Relaxed structures from a DFT study of gaseous ScHCl2; name: dichlorohydridoscandium

They can include metastable forms and fragments. An ion may have rearranged or come apart. Learned potentials proposed many of the starting structures.

The cation of ScHCl2 (2 Cl, 1 H and 1 Sc atoms, charge +1, doublet), relaxed in ωB97X-D3(BJ):
4
pbc="F F F"
Sc -1.343 0.574 -0.333
H 1.142 -0.962 0.078
Cl 0.018 1.923 0.829
Cl 0.184 -1.535 -0.574

The anion of ScHCl2 (2 Cl, 1 H and 1 Sc atoms, charge -1, doublet), relaxed in ωB97X-D3(BJ):
4
pbc="F F F"
Sc -0.03 -0.086 -0.032
H -0.627 -1.798 -0.654
Cl -0.93 1.895 -1.069
Cl 1.587 -0.011 1.755

The neutral form of ScHCl (1 Cl, 1 H and 1 Sc atoms, doublet), relaxed in ωB97X-D3(BJ):
3
pbc="F F F"
Sc -0.433 0.242 -0.334
H -0.944 -1.523 -0.322
Cl 1.377 1.282 0.656

The cation of ScHCl (1 Cl, 1 H and 1 Sc atoms, charge +1, singlet), relaxed in ωB97X-D3(BJ):
3
pbc="F F F"
Sc -0.531 0.419 -0.395
H -0.768 -1.28 -0.299
Cl 1.299 0.861 0.694

The anion of ScHCl (1 Cl, 1 H and 1 Sc atoms, charge -1, singlet), relaxed in ωB97X-D3(BJ):
3
pbc="F F F"
Sc -0.494 0.319 -0.377
H -0.956 -1.516 -0.329
Cl 1.45 1.197 0.706
